Relaxed surfaces of IrGa19Sn5O40 (Cm)

Miller indices refer to the conventional cell with roughly a = 12.1 Å, b = 15.4 Å, c = 9.6 Å, beta = 123.4°. A slab's termination, or an adsorbate's site, needn't be the most stable one. Unless it was free, the lattice is the bulk crystal's, which may come from another functional.

A (20-1) slab (38 Ga, 2 Ir, 80 O and 10 Sn atoms), relaxed in r2SCAN with the first 60 atoms held:
130
Lattice="11.1686 0 0 0.3956 11.1616 0 0 0 26.7245" pbc="T T F"
O 6.828 0.142 11.046
O 4.677 2.367 11.045
O 2.531 4.59 11.045
O 0.384 6.819 11.046
O 9.381 9.054 11.027
Ga 4.931 0.46 11.276
Ga 2.78 2.683 11.275
Ga 0.634 4.912 11.276
Ga 9.672 7.153 11.293
Ga 7.492 9.413 11.293
O 2.85 0.596 11.354
O 0.697 2.827 11.354
O 9.726 5.06 11.365
O 7.575 7.312 11.396
O 5.401 9.541 11.365
O 9.659 0.71 11.581
O 7.52 2.947 11.59
O 5.373 5.186 11.582
O 3.212 7.411 11.59
O 1.052 9.628 11.581
Ga 10.797 1.819 12.529
Ga 8.663 4.058 12.529
Ga 6.505 6.278 12.544
Ga 4.362 8.514 12.529
Ga 2.2 10.726 12.529
O 5.098 0.611 13.214
O 2.916 2.814 13.225
O 0.791 5.074 13.214
O 9.811 7.314 13.222
O 7.657 9.546 13.222
O 0.733 0.708 13.454
O 9.817 3.023 13.5
O 7.663 5.242 13.51
O 5.51 7.473 13.51
O 3.369 9.704 13.5
Ga 4.097 1.795 14.183
Ga 1.939 4.03 14.183
Ga 10.957 6.259 14.186
Ga 8.804 8.498 14.194
Ga 6.643 10.728 14.186
O 7.392 0.67 15.126
O 5.237 2.9 15.122
O 3.084 5.131 15.122
O 0.931 7.364 15.126
O 9.951 9.604 15.128
O 3.099 0.748 15.39
O 0.857 3.071 15.39
Ga 9.953 3.193 15.445
O 9.902 5.262 15.369
O 7.754 7.484 15.368
O 5.609 9.709 15.369
Ga 3.543 9.834 15.445
Ir 1.027 0.991 15.462
Ga 7.817 5.401 15.451
Ga 5.675 7.621 15.451
O 10.188 1.296 15.647
O 1.656 10.136 15.647
O 8.069 3.501 15.679
O 5.926 5.719 15.68
O 3.784 7.939 15.679
O 4.358 2.053 7.17
O 2.206 4.283 7.17
O 11.175 6.48 7.193
O 8.995 8.682 7.219
O 6.871 10.938 7.193
Ga 5.557 1.054 7.991
Ga 3.416 3.297 7.99
Ga 1.25 5.516 7.991
Ga 10.246 7.731 8.019
Ga 8.089 9.966 8.019
O 6.702 2.151 9.07
O 4.564 4.405 9.071
O 2.388 6.622 9.07
O 11.4 8.849 9.066
O 9.247 11.079 9.066
O 4.476 0.046 9.314
O 2.341 2.26 9.306
O 0.204 4.471 9.314
O 9.245 6.68 9.386
O 7.003 9.002 9.386
Ga 2.476 0.257 9.492
O 0.554 0.535 9.476
Ga 0.344 2.466 9.492
O 9.593 2.74 9.478
Ga 9.388 4.666 9.5
O 7.474 4.921 9.452
Ir 7.201 6.951 9.457
O 5.183 7.295 9.452
Ga 4.996 9.217 9.5
O 3.078 9.49 9.478
Sn 8.186 1.432 10.266
Sn 6.04 3.667 10.27
Sn 3.878 5.906 10.27
Sn 1.721 8.13 10.266
Sn 10.734 10.36 10.268
Sn 6.729 2.181 16.445
Sn 4.571 4.411 16.443
Sn 2.418 6.647 16.445
Sn 11.438 8.883 16.44
Sn 9.283 11.116 16.44
O 3.185 3.075 17.236
Ga 10.267 5.612 17.238
O 10.049 7.548 17.241
Ga 8.12 7.837 17.234
O 7.899 9.775 17.241
Ga 5.972 10.062 17.238
O 5.358 0.842 17.252
Ga 3.439 1.133 17.26
Ga 1.254 3.397 17.26
O 1.031 5.325 17.252
O 10.413 3.611 17.441
O 8.263 5.828 17.418
O 6.117 8.051 17.418
O 3.978 10.279 17.441
O 1.411 1.362 17.46
O 8.211 1.458 17.644
O 6.049 3.685 17.644
O 3.896 5.914 17.644
O 1.748 8.154 17.644
O 10.764 10.389 17.636
Ga 0.321 0.31 18.75
Ga 9.347 2.562 18.736
Ga 7.192 4.787 18.731
Ga 5.039 7.018 18.731
Ga 2.891 9.25 18.736
O 10.551 1.565 19.556
O 8.389 3.793 19.558
O 6.245 6.028 19.551
O 4.088 8.25 19.558
O 1.938 10.489 19.556

A (010) slab (38 Ga, 2 Ir, 80 O and 10 Sn atoms), relaxed in r2SCAN:
130
Lattice="9.616 0 0 -2.8705 10.1192 0 0 0 28.3592" pbc="T T F"
O 8.655 1.61 7.016
O -1.98 8.435 7.028
O 3.822 1.183 7.138
O 6.698 3.426 7.136
O 2.877 8.981 7.148
O 2.151 4.427 7.16
O 4.631 5.848 7.199
O 0.061 6.705 7.19
Sn 6.699 10.075 7.309
Ga 5.181 2.29 7.483
Ga 0.53 4.981 7.456
Ga 6.193 5.127 7.49
Ga 1.535 7.868 7.55
Ga 3.05 0.521 8.633
Ga 7.996 2.516 8.582
Sn 3.378 5.125 8.597
Ga -1.23 7.595 8.601
O -0.405 4.036 8.701
O 7.199 6.042 8.717
Ga 3.625 9.609 8.666
O 1.198 0.644 8.761
O 6.31 1.406 8.76
O 4.515 3.453 8.77
O 0.402 8.755 8.782
O 5.466 9.435 8.799
O 2.282 6.81 8.89
O 2.169 4.44 10.242
O 3.647 1.109 10.278
O 8.638 1.759 10.251
Ir 5.268 2.382 10.345
O 6.883 3.618 10.349
Ga 0.335 4.686 10.316
Ga 6.432 5.45 10.33
O 4.604 5.715 10.274
O -0.063 6.519 10.345
O -1.921 8.322 10.256
O 2.927 9.082 10.305
Sn 6.733 10.101 10.338
Ga 1.564 7.681 10.445
Ga 3.046 0.378 11.829
Ga 7.896 2.642 11.832
Sn 3.388 5.046 11.796
Ga -1.11 7.463 11.818
Ga 3.681 9.727 11.843
O 1.21 0.597 11.867
O 6.222 1.461 11.922
O 4.402 3.293 11.917
O -0.335 3.988 11.86
O 7.127 6.107 11.88
O 2.362 6.796 11.919
O 0.543 8.648 11.859
O 5.509 9.48 11.868
O 3.75 1.032 13.392
O 8.612 1.732 13.379
O 6.832 3.578 13.42
O 2.166 4.412 13.379
Ga 0.343 4.694 13.411
Ga 6.425 5.402 13.422
O 4.599 5.668 13.387
O -0.053 6.522 13.409
O -1.843 8.355 13.375
O 3.004 9.059 13.409
Sn 6.748 10.097 13.434
Ga 5.149 2.398 13.457
Ga 1.613 7.691 13.456
Ga 3.052 0.342 14.937
O 6.191 1.462 14.95
Ga 7.857 2.632 14.903
Sn 3.375 5.038 14.925
Ga -1.094 7.458 14.902
O 0.589 8.638 14.94
Ga 3.716 9.753 14.948
O 1.226 0.609 14.972
O 4.4 3.295 14.984
O -0.368 3.999 14.95
O 7.123 6.092 14.967
O 2.368 6.792 14.98
O 5.539 9.472 14.98
O 8.605 1.736 16.44
O -0.022 6.521 16.437
O -1.841 8.353 16.442
O 3.755 1.047 16.479
Ga 5.133 2.403 16.541
O 6.787 3.589 16.5
O 2.136 4.42 16.491
Ga 0.308 4.667 16.517
Ga 6.419 5.438 16.53
O 4.583 5.657 16.492
Ga 1.653 7.702 16.527
O 3.038 9.048 16.499
Sn -2.855 10.105 16.564
Ga 7.807 2.621 17.914
Ga 3.059 0.39 18.029
O 6.18 1.459 18.014
Sn 3.36 5.042 18.021
Ir -0.976 7.441 18.014
O 0.639 8.677 18.01
Ga 3.707 9.746 18.043
O 1.232 0.656 18.086
O 4.322 3.262 18.103
O -0.445 4.022 18.054
O 7.02 6.169 18.081
O 2.395 6.818 18.108
O 5.542 9.5 18.117
O 8.525 1.751 19.47
O 3.826 0.983 19.642
O 6.645 3.695 19.577
O 2.093 4.376 19.56
O 4.571 5.704 19.598
O 0.066 6.466 19.599
O -1.728 8.513 19.589
Ga 0.252 4.549 19.693
Ga 6.423 5.58 19.726
O 2.967 9.096 19.658
Sn 0.005 0.066 19.762
Ga 5.013 2.535 19.758
Ga 1.753 7.576 19.778
Ga 7.779 2.808 20.809
Ga 2.82 0.068 20.869
Ga -1.063 7.35 20.877
Ga 3.903 10.041 20.903
Sn 3.327 5.015 21.05
O 1.258 0.788 21.16
O 6.305 1.645 21.169
O -0.495 3.922 21.211
O 7.195 6.243 21.221
O 0.455 8.486 21.224
O 5.524 9.486 21.199
O 4.263 3.375 21.331
O 2.412 6.67 21.344

A (001) slab (38 Ga, 2 Ir, 80 O and 10 Sn atoms), relaxed in r2SCAN with the first 60 atoms held:
130
Lattice="9.8557 0 0 -2.3524 9.5709 0 0 0 29.7054" pbc="T T F"
O 7.893 0.024 11.489
O 5.452 1.927 11.505
O 3.017 3.848 11.514
O 0.57 5.755 11.505
O -1.861 7.67 11.489
O 0.543 0.693 12.66
O 7.972 2.597 12.66
O 5.585 4.509 12.652
O 3.046 6.499 12.652
O 0.619 8.362 12.66
Ga 4.963 1.311 13.179
Ga 2.516 3.209 13.169
Ga 0.088 5.132 13.179
Ga 7.509 7.039 13.159
Ga 5.043 8.972 13.159
O 5.709 7.282 13.269
O 3.149 1.504 13.373
O 0.709 3.417 13.373
O 8.138 5.333 13.38
O 3.237 9.175 13.38
Ga 1.963 0.004 13.773
Ga -0.465 1.908 13.773
Ga 6.977 3.808 13.776
Ga 2.032 7.684 13.776
Ir 4.499 5.739 13.861
O 8.214 0.419 14.513
O 5.775 2.32 14.525
O 3.306 4.218 14.544
O 0.874 6.162 14.525
O -1.554 8.077 14.513
O 0.881 1.124 15.161
O 8.304 3.03 15.163
O 5.889 4.896 15.171
O 3.349 6.888 15.171
O 0.96 8.787 15.163
Ga 7.128 1.535 15.902
Ga 4.686 3.432 15.927
Ga 2.214 5.369 15.927
Ga -0.211 7.289 15.902
Ga 7.211 9.198 15.898
O 5.944 0.038 16.306
O 3.498 1.948 16.317
O 1.057 3.862 16.317
O -1.382 5.782 16.306
O 6.024 7.684 16.267
Ga 4.134 0.239 16.498
Ga 1.686 2.15 16.505
Ga -0.754 4.072 16.498
Ga 6.666 5.985 16.498
Ga 4.221 7.902 16.498
O 8.555 0.844 17.017
O 6.119 2.753 17.02
O 3.677 4.69 17.008
O 1.213 6.599 17.02
O -1.222 8.509 17.017
O 1.203 1.535 18.178
O 8.616 3.451 18.168
O 6.178 5.368 18.167
O 3.738 7.281 18.167
O 1.295 9.191 18.168
O 8.618 0.936 7.23
O 6.173 2.852 7.23
O 3.735 4.765 7.239
O 1.296 6.675 7.23
O -1.148 8.592 7.23
O 4.074 0.17 7.853
O 1.634 2.085 7.854
O -0.807 3.997 7.853
O 6.605 5.911 7.856
O 4.163 7.825 7.856
Ga 2.181 0.269 8.069
Ga -0.259 2.182 8.069
Ga 7.155 4.096 8.068
Ga 4.713 6.011 8.077
Ga 2.27 7.925 8.068
Ga 5.245 1.669 8.235
Ga 2.807 3.581 8.242
Ga 0.369 5.492 8.235
Ga 7.78 7.407 8.233
Ga 5.336 9.323 8.233
O 6.532 0.793 9.254
O 4.093 2.707 9.266
O 1.652 4.621 9.266
O -0.789 6.532 9.254
O 6.623 8.448 9.254
O 9.277 1.774 9.949
O 6.835 3.686 9.95
O 1.948 7.517 9.95
O -0.491 9.433 9.949
O 4.392 5.603 9.961
Sn 7.397 1.895 10.811
Sn 4.96 3.811 10.824
Sn 2.517 5.726 10.824
Sn 0.075 7.636 10.811
Sn 7.485 9.548 10.813
Sn 6.676 3.471 18.848
Sn 4.231 5.397 18.847
Sn 1.777 7.311 18.848
Sn 9.126 1.566 18.861
Sn -0.658 9.236 18.861
O 7.252 1.673 19.721
O 4.813 3.604 19.691
O 2.351 5.534 19.691
O -0.107 7.442 19.721
O 7.271 9.274 19.658
O 2.519 0.823 20.437
O 0.198 2.643 20.437
O 7.537 4.51 20.422
O 2.58 8.396 20.422
O 5.072 6.47 20.456
Ga 8.867 3.694 21.441
Ga 6.35 5.512 21.443
Ga 3.837 7.482 21.443
Ga 6.792 8.663 21.396
Ga 1.471 9.492 21.441
Ga 6.919 1.268 21.596
Ga 4.422 3.159 21.557
Ga 2.012 5.048 21.557
Ga -0.42 7.021 21.596
O 2.596 3.311 21.667
O 5.035 1.365 21.8
Ir 1.22 1.556 21.773
O 0.124 5.215 21.8
O 7.527 6.988 21.766
O 4.989 8.977 21.766
O 8.011 2.434 22.431
O 5.458 4.331 22.449
O 2.903 6.334 22.449
O 0.451 8.361 22.431
O 0.186 0.237 22.501

A (110) slab (38 Ga, 2 Ir, 80 O and 10 Sn atoms), relaxed in r2SCAN with the first 64 atoms held:
130
Lattice="9.616 0 0 3.3728 9.2606 0 0 0 31.0462" pbc="T T F"
O 5.884 4.623 11.43
Ga 6.572 6.301 11.697
O 2.807 0.629 11.852
Ga 1.767 2.42 11.896
O 8.399 6.15 11.929
O 10.618 4.18 11.995
Sn 9.617 7.792 12.251
O 5.221 2.076 12.47
O 7.464 0.177 12.566
Ga 4.506 3.861 12.563
O 3.484 5.701 12.616
Ga 9.293 0.023 12.792
O 9.991 1.692 13.064
O 5.884 7.221 13.125
Ga 6.563 8.901 13.395
O 2.826 3.192 13.508
Ir 1.843 5.029 13.647
O 8.39 8.753 13.622
O 10.618 6.883 13.758
Sn 6.238 1.129 13.942
O 5.201 4.682 14.18
O 7.446 2.771 14.255
Ga 4.506 6.491 14.279
O 3.452 8.302 14.33
Ga 9.278 2.621 14.471
O 9.879 4.317 14.738
O 2.499 0.561 14.82
Ga 3.188 2.234 15.089
O 5.013 2.088 15.318
O 2.826 5.896 15.272
Ga 11.383 7.682 15.329
O 7.27 0.195 15.411
Sn 6.239 3.732 15.635
O 5.221 7.296 15.876
O 9.679 1.63 16.019
O 7.446 5.383 15.959
Ga 4.477 9.083 15.967
Ga 9.278 5.245 16.183
O 2.475 3.177 16.487
O 9.991 6.908 16.466
Ga 3.188 4.835 16.787
Ga 8.012 0.998 17.002
O 5.013 4.685 17.012
O 12.423 8.445 16.95
O 7.27 2.78 17.095
Sn 6.238 6.331 17.335
O 1.846 0.629 17.565
Ga 1.1 2.414 17.656
O 9.679 4.227 17.713
O 7.464 7.974 17.651
Ga 9.293 7.829 17.883
O 6.618 0.244 18.144
O 2.499 5.756 18.209
Ga 3.191 7.431 18.477
O 9.048 1.773 18.639
Ga 8.012 3.582 18.688
O 5.017 7.284 18.704
O 7.27 5.362 18.781
Sn 6.244 8.925 19.032
O 1.846 3.216 19.253
Ga 10.72 5.004 19.347
O 4.093 1.304 19.357
O 9.695 6.817 19.402
Ga 5.921 1.172 19.56
Sn 12.789 8.994 7.162
O 1.02 1.511 7.367
O 8.497 3.74 7.354
O 6.772 6.945 7.55
Ga 7.67 5.27 7.806
O 3.524 3.151 7.882
O 9.151 8.759 7.886
Ga 2.713 1.606 8.021
O 8.347 0.88 8.635
O 6.04 4.761 8.626
O 4.391 8.206 8.621
Sn 9.474 2.636 8.714
Ga 5.293 6.523 8.737
Ga 7.855 7.929 8.865
Ga 6.603 0.511 9.063
O 8.623 6.18 9.149
O 3.385 0.416 9.216
O 10.79 4.219 9.178
Ga 3.032 4.082 9.34
O 3.686 5.789 9.591
O 5.797 2.017 9.729
Ga 6.51 3.65 10.008
O 1.093 1.666 10.18
O 8.348 3.522 10.228
O 6.203 7.362 10.239
Ga 5.097 9.094 10.208
Sn 9.61 5.161 10.558
O 8.824 8.86 10.646
Ga 4.441 1.298 10.883
O 3.443 3.102 10.921
O 10.838 6.824 10.892
Ga 3.041 6.678 11.067
O 3.716 8.369 11.352
O 6.643 2.826 19.815
O 12.327 8.32 20.006
Ga 9.479 0.826 20.184
O 9.094 4.309 20.309
O 1.689 0.629 20.405
Ga 8.177 6.097 20.363
O 6.989 7.814 20.627
Sn 2.884 2.304 20.716
O 6.129 0.258 21.13
O 4.203 3.799 21.188
O 11.39 5.674 21.171
Ga 6.069 3.719 21.326
O 6.729 5.392 21.502
O 8.8 1.691 21.63
Ga 12.064 7.371 21.636
Ga 9.492 3.367 21.949
Ga 5.796 6.886 21.987
O 1.729 3.131 22.149
O 8.941 7.04 22.057
O 3.842 1.218 22.201
O 4.061 6.509 22.177
Ir 8.012 8.731 22.204
Ga 7.272 0.827 22.566
O 6.504 2.605 22.729
Sn 3.05 4.689 22.748
O 11.535 8.547 22.846
Ga 9.937 5.921 23.133
O 6.656 7.963 23.217
O 8.951 4.443 23.254
Ga 4.889 2.115 23.57
O 5.638 0.382 23.728
O 11.537 5.837 23.891
O 4.076 3.62 24.063
